Relaxed structures: Cs2TeO2F4

In Cs2TeO2F4, one O atom in 8 was replaced by N or Cl. All runs used one cell of 36 atoms, in which the atoms and the lattice relaxed.

Cs2TeO2F4 (C2/m), relaxed in r2SCAN:
{"group": "C2/m", "cell": {"a": 10.969, "b": 6.287, "c": 5.063, "beta": 92.74}, "sites": [["Cs", "4i", 0.1766, 0.5, 0.3076], ["F", "8j", 0.0638, 0.225, 0.7775], ["O", "4i", 0.1433, 0, 0.1899], ["Te", "2a", 0, 0, 0]]}

Cs2TeO2F4 (C2/m), relaxed in r2SCAN+D3(BJ)-ATM:
{"group": "C2/m", "cell": {"a": 10.934, "b": 6.257, "c": 5.013, "beta": 92.58}, "sites": [["Cs", "4i", 0.1763, 0.5, 0.308], ["F", "8j", 0.0644, 0.2262, 0.7761], ["O", "4i", 0.1433, 0, 0.1923], ["Te", "2a", 0, 0, 0]]}

N substituting for O in Cs2TeO2F4 (C2/m), 1 in 8, spin-polarized, relaxed in r2SCAN:
36
Lattice="-0.2984 6.3075 5.0625 -0.2984 -6.3075 5.0625 11.0001 0 0.1952" pbc="T T T"
N 1.549 0 1.062
Cs 7.334 0 1.702
Cs 3.399 0 3.632
Cs 8.854 -3.149 3.658
Cs 8.854 3.149 3.658
F 0.472 -1.407 3.914
F 0.472 1.407 3.914
F 5.975 -4.58 4.061
F 5.978 -1.749 4.058
F 5.978 1.749 4.058
F 5.975 4.58 4.061
O 3.696 -3.163 4.192
O 3.696 3.163 4.192
O 9.187 0 4.261
Te -0.296 0 5.04
Te 5.207 -3.163 5.175
Te 5.207 3.163 5.175
O 1.219 0 6.018
O 6.718 -3.158 6.157
O 6.718 3.158 6.157
F 4.437 -4.574 6.292
F 4.44 -1.739 6.286
F 9.94 -1.418 6.349
F 9.94 1.418 6.349
F 4.44 1.739 6.286
F 4.437 4.574 6.292
F 9.855 -4.893 6.359
F 9.855 4.893 6.359
Cs 1.548 -3.119 6.672
Cs 7.059 0 6.739
Cs 1.548 3.119 6.672
Cs 3.081 0 8.617
F 0.183 -1.392 8.971
F 0.183 1.392 8.971
O 8.868 0 9.29
Te 10.359 0 10.297

N substituting for O in Cs2TeO2F4 (C2/m), 1 in 8, spin-polarized, relaxed in PBEsol:
36
Lattice="-0.3229 6.2686 5.0992 -0.3229 -6.2686 5.0992 10.9281 0 0.1391" pbc="T T T"
N 1.552 0 1.077
Cs 7.294 0 1.657
Cs 8.76 -3.128 3.658
Cs 3.335 0 3.654
Cs 8.76 3.128 3.658
F 0.445 -1.417 3.939
F 0.445 1.417 3.939
F 5.915 -4.566 4.057
F 5.916 -1.717 4.055
F 5.916 1.717 4.055
F 5.915 4.566 4.057
O 3.62 -3.142 4.203
O 9.074 0 4.248
O 3.62 3.142 4.203
Te -0.32 0 5.076
Te 5.145 -3.141 5.182
Te 5.145 3.141 5.182
O 1.211 0 6.047
O 6.671 -3.137 6.16
O 6.671 3.137 6.16
F 4.377 -4.563 6.308
F 4.377 -1.709 6.303
F 9.846 -1.427 6.341
F 9.846 1.427 6.341
F 4.377 1.709 6.303
F 4.377 4.563 6.308
F 9.751 -4.846 6.351
F 9.751 4.846 6.351
Cs 1.518 -3.102 6.692
Cs 6.998 0 6.723
Cs 1.518 3.102 6.692
Cs 3.004 0 8.678
F 0.15 -1.401 9.045
F 0.15 1.401 9.045
O 8.744 0 9.303
Te 10.241 0 10.32

N substituting for O in Cs2TeO2F4 (C2/m), 1 in 8, spin-polarized, relaxed in r2SCAN+D3(BJ)-ATM:
36
Lattice="-0.2907 6.2776 5.0156 -0.2907 -6.2776 5.0156 10.9598 0 0.2077" pbc="T T T"
N 1.55 0 1.061
Cs 7.306 0 1.699
Cs 8.827 -3.136 3.633
Cs 3.396 0 3.602
Cs 8.827 3.136 3.633
F 0.484 -1.406 3.873
F 0.484 1.406 3.873
F 5.966 -4.567 4.025
F 5.97 -1.736 4.021
F 5.97 1.736 4.021
F 5.966 4.567 4.025
O 3.687 -3.149 4.147
O 3.687 3.149 4.147
O 9.158 0 4.221
Te -0.289 0 4.994
Te 5.194 -3.149 5.134
Te 5.194 3.149 5.134
O 1.221 0 5.978
O 6.702 -3.145 6.121
O 6.702 3.145 6.121
F 4.42 -4.56 6.247
F 4.424 -1.725 6.24
F 4.424 1.725 6.24
F 4.42 4.56 6.247
F 9.825 -4.862 6.322
F 9.903 -1.418 6.31
F 9.903 1.418 6.31
F 9.825 4.862 6.322
Cs 1.549 -3.104 6.613
Cs 1.549 3.104 6.613
Cs 7.039 0 6.691
Cs 3.081 0 8.542
F 0.2 -1.393 8.881
F 0.2 1.393 8.881
O 8.846 0 9.209
Te 10.335 0 10.217

N substituting for O in Cs2TeO2F4 (C2/m), 1 in 8, spin-polarized, relaxed in HSE06:
36
Lattice="-0.3321 6.357 5.2166 -0.3321 -6.357 5.2166 11.1191 0 0.1349" pbc="T T T"
N 1.544 0 1.065
Cs 7.424 0 1.682
Cs 8.902 -3.172 3.74
Cs 3.385 0 3.736
Cs 8.902 3.172 3.74
F 0.409 -1.398 4.052
F 0.409 1.398 4.052
F 5.975 -4.589 4.173
F 5.975 -1.781 4.168
F 5.975 1.781 4.168
F 5.975 4.589 4.173
O 3.707 -3.187 4.351
O 9.258 0 4.39
O 3.707 3.187 4.351
Te -0.327 0 5.191
Te 5.232 -3.184 5.3
Te 5.232 3.184 5.3
O 1.204 0 6.131
O 6.757 -3.177 6.248
O 6.757 3.177 6.248
F 4.491 -4.584 6.432
F 4.488 -1.772 6.424
F 4.488 1.772 6.424
F 4.491 4.584 6.432
F 9.946 -4.955 6.455
F 10.058 -1.406 6.457
F 10.058 1.406 6.457
F 9.946 4.955 6.455
Cs 1.542 -3.149 6.845
Cs 1.542 3.149 6.845
Cs 7.13 0 6.868
Cs 3.061 0 8.861
F 0.108 -1.381 9.282
F 0.108 1.381 9.282
O 8.921 0 9.548
Te 10.409 0 10.546

Cl substituting for O in Cs2TeO2F4 (C2/m), 1 in 8, spin-polarized, relaxed in r2SCAN:
36
Lattice="-0.2366 6.3631 5.1644 -0.2366 -6.3631 5.1644 11.1233 0 0.3337" pbc="T T T"
Cl 2.016 0 1.212
Cs 7.39 0 1.841
Cs 8.964 -3.128 3.785
Cs 8.964 3.128 3.785
F 0.531 -1.418 3.996
F 0.531 1.418 3.996
Cs 3.611 0 4.054
F 6.095 -4.64 4.281
F 6.105 -1.811 4.258
F 6.105 1.811 4.258
F 6.095 4.64 4.281
O 3.82 -3.22 4.45
O 9.373 0 4.438
O 3.82 3.22 4.45
Te 5.35 -3.221 5.405
Te 10.88 0 5.431
Te 5.35 3.221 5.405
O 1.26 0 6.099
O 6.882 -3.196 6.354
O 6.882 3.196 6.354
F 9.95 -4.881 6.475
F 4.604 -1.774 6.519
F 10.104 -1.407 6.55
F 10.104 1.407 6.55
F 4.604 1.774 6.519
F 9.95 4.881 6.475
F 4.609 -4.596 6.568
F 4.609 4.596 6.568
Cs 1.621 -3.048 6.863
Cs 7.234 0 6.917
Cs 1.621 3.048 6.863
Cs 3.349 0 8.728
F 0.211 -1.436 9.064
F 0.211 1.436 9.064
O 8.903 0 9.451
Te 10.404 0 10.448

Cl substituting for O in Cs2TeO2F4 (C2/m), 1 in 8, spin-polarized, relaxed in PBEsol:
36
Lattice="-0.233 6.2984 5.2241 -0.233 -6.2984 5.2241 11.0838 0 0.3435" pbc="T T T"
Cl 1.986 0 1.209
Cs 7.4 0 1.826
Cs 8.9 -3.103 3.858
Cs 8.9 3.103 3.858
F 0.498 -1.43 3.966
F 0.498 1.43 3.966
Cs 3.589 0 4.067
F 6.082 -4.602 4.4
F 6.089 -1.758 4.363
F 6.089 1.758 4.363
F 6.082 4.602 4.4
O 9.29 0 4.462
O 3.791 -3.177 4.581
O 3.791 3.177 4.581
Te 10.826 0 5.428
Te 5.334 -3.169 5.53
Te 5.334 3.169 5.53
O 1.27 0 6.067
F 9.929 -4.824 6.517
O 6.883 -3.142 6.473
O 6.883 3.142 6.473
F 9.929 4.824 6.517
F 4.587 -1.707 6.647
F 10.064 -1.414 6.571
F 10.064 1.414 6.571
F 4.587 1.707 6.647
F 4.602 -4.555 6.708
F 4.602 4.555 6.708
Cs 1.594 -2.992 6.872
Cs 1.594 2.992 6.872
Cs 7.254 0 6.979
Cs 3.38 0 8.902
F 0.262 -1.452 9.149
F 0.262 1.452 9.149
O 8.884 0 9.524
Te 10.394 0 10.533

Cl substituting for O in Cs2TeO2F4 (C2/m), 1 in 8, spin-polarized, relaxed in r2SCAN+D3(BJ)-ATM:
36
Lattice="-0.2342 6.3361 5.1108 -0.2342 -6.3361 5.1108 11.0618 0 0.3328" pbc="T T T"
Cl 2.01 0 1.213
Cs 7.351 0 1.833
Cs 8.922 -3.119 3.746
Cs 8.922 3.119 3.746
F 0.541 -1.418 3.956
Cs 3.602 0 4.023
F 0.541 1.418 3.956
F 6.067 -4.636 4.218
F 6.079 -1.805 4.201
F 6.079 1.805 4.201
F 6.067 4.636 4.218
O 3.794 -3.213 4.381
O 9.321 0 4.384
O 3.794 3.213 4.381
Te 5.32 -3.218 5.34
Te 5.32 3.218 5.34
Te 10.822 0 5.384
O 1.258 0 6.062
O 6.849 -3.194 6.294
O 6.849 3.194 6.294
F 9.898 -4.845 6.428
F 9.898 4.845 6.428
F 4.573 -4.592 6.498
F 4.572 -1.774 6.454
F 10.041 -1.407 6.497
F 10.041 1.407 6.497
F 4.572 1.774 6.454
F 4.573 4.592 6.498
Cs 1.613 -3.042 6.796
Cs 1.613 3.042 6.796
Cs 7.182 0 6.852
Cs 3.311 0 8.622
F 0.224 -1.432 8.972
F 0.224 1.432 8.972
O 8.85 0 9.356
Te 10.351 0 10.353
